Relaxed structures: V4Ru4Zn3Cu

In V4Ru4Zn3Cu, every Ru atom was replaced by Fe, Co or Ir. Each began in the structure of V4Ru4Zn3Cu, and the atoms and the lattice relaxed within its symmetry.

V4Ru4Zn3Cu (I4mm), relaxed in r2SCAN (VASP):
{"group": "I4mm", "cell": {"a": 4.201, "c": 18.098}, "sites": [["Cu", "2a", 0, 0, 0.9622], ["Ru", "2a", 0, 0, 0.1327], ["Ru", "2a", 0, 0, 0.6326], ["Ru", "4b", 0, 0.5, 0.3673], ["V", "2a", 0, 0, 0.2939], ["V", "2a", 0, 0, 0.7944], ["V", "4b", 0, 0.5, 0.2064], ["Zn", "2a", 0, 0, 0.4585], ["Zn", "4b", 0, 0.5, 0.0391]]}

V4Ru4Zn3Cu (I4mm), relaxed in PBEsol (VASP):
{"group": "I4mm", "cell": {"a": 4.173, "c": 18.006}, "sites": [["Cu", "2a", 0, 0, 0.962], ["Ru", "2a", 0, 0, 0.1328], ["Ru", "2a", 0, 0, 0.6327], ["Ru", "4b", 0, 0.5, 0.3672], ["V", "2a", 0, 0, 0.2934], ["V", "2a", 0, 0, 0.7939], ["V", "4b", 0, 0.5, 0.207], ["Zn", "2a", 0, 0, 0.4583], ["Zn", "4b", 0, 0.5, 0.0392]]}

V4Fe4Zn3Cu (I4mm), spin-polarized, relaxed in PBEsol (VASP):
{"group": "I4mm", "cell": {"a": 4.036, "c": 17.473}, "sites": [["Cu", "2a", 0, 0, 0.9567], ["Fe", "2a", 0, 0, 0.135], ["Fe", "2a", 0, 0, 0.6351], ["Fe", "4b", 0, 0.5, 0.3651], ["V", "2a", 0, 0, 0.2965], ["V", "2a", 0, 0, 0.7974], ["V", "4b", 0, 0.5, 0.2039], ["Zn", "2a", 0, 0, 0.4538], ["Zn", "4b", 0, 0.5, 0.0437]]}

V4Co4Zn3Cu (I4mm), relaxed in PBEsol (VASP):
{"group": "I4mm", "cell": {"a": 4.017, "c": 17.553}, "sites": [["Co", "2a", 0, 0, 0.1313], ["Co", "2a", 0, 0, 0.6315], ["Co", "4b", 0, 0.5, 0.3683], ["Cu", "2a", 0, 0, 0.9572], ["V", "2a", 0, 0, 0.2951], ["V", "2a", 0, 0, 0.7967], ["V", "4b", 0, 0.5, 0.2054], ["Zn", "2a", 0, 0, 0.453], ["Zn", "4b", 0, 0.5, 0.0439]]}

V4Ir4Zn3Cu (I4mm), relaxed in PBEsol (VASP):
{"group": "I4mm", "cell": {"a": 4.177, "c": 18.206}, "sites": [["Cu", "2a", 0, 0, 0.9636], ["Ir", "2a", 0, 0, 0.13], ["Ir", "2a", 0, 0, 0.6297], ["Ir", "4b", 0, 0.5, 0.3699], ["V", "2a", 0, 0, 0.2918], ["V", "2a", 0, 0, 0.793], ["V", "4b", 0, 0.5, 0.2088], ["Zn", "2a", 0, 0, 0.4586], ["Zn", "4b", 0, 0.5, 0.038]]}

V4Co4Zn3Cu (I4mm), held on the lattice of V4Ru4Zn3Cu, spin-polarized, relaxed in r2SCAN (VASP) (doubtful):
{"group": "I4mm", "cell": {"a": 4.201, "c": 18.098}, "sites": [["Co", "2a", 0, 0, 0.1325], ["Co", "2a", 0, 0, 0.6338], ["Co", "4b", 0, 0.5, 0.3672], ["Cu", "2a", 0, 0, 0.9555], ["V", "2a", 0, 0, 0.295], ["V", "2a", 0, 0, 0.7963], ["V", "4b", 0, 0.5, 0.2051], ["Zn", "2a", 0, 0, 0.4514], ["Zn", "4b", 0, 0.5, 0.0455]]}

V4Co4Zn3Cu (I4mm), held on the lattice of V4Ru4Zn3Cu, spin-polarized, relaxed in PBEsol (VASP):
{"group": "I4mm", "cell": {"a": 4.173, "c": 18.006}, "sites": [["Co", "2a", 0, 0, 0.1352], ["Co", "2a", 0, 0, 0.6357], ["Co", "4b", 0, 0.5, 0.3643], ["Cu", "2a", 0, 0, 0.9548], ["V", "2a", 0, 0, 0.2949], ["V", "2a", 0, 0, 0.7968], ["V", "4b", 0, 0.5, 0.2056], ["Zn", "2a", 0, 0, 0.4499], ["Zn", "4b", 0, 0.5, 0.0465]]}
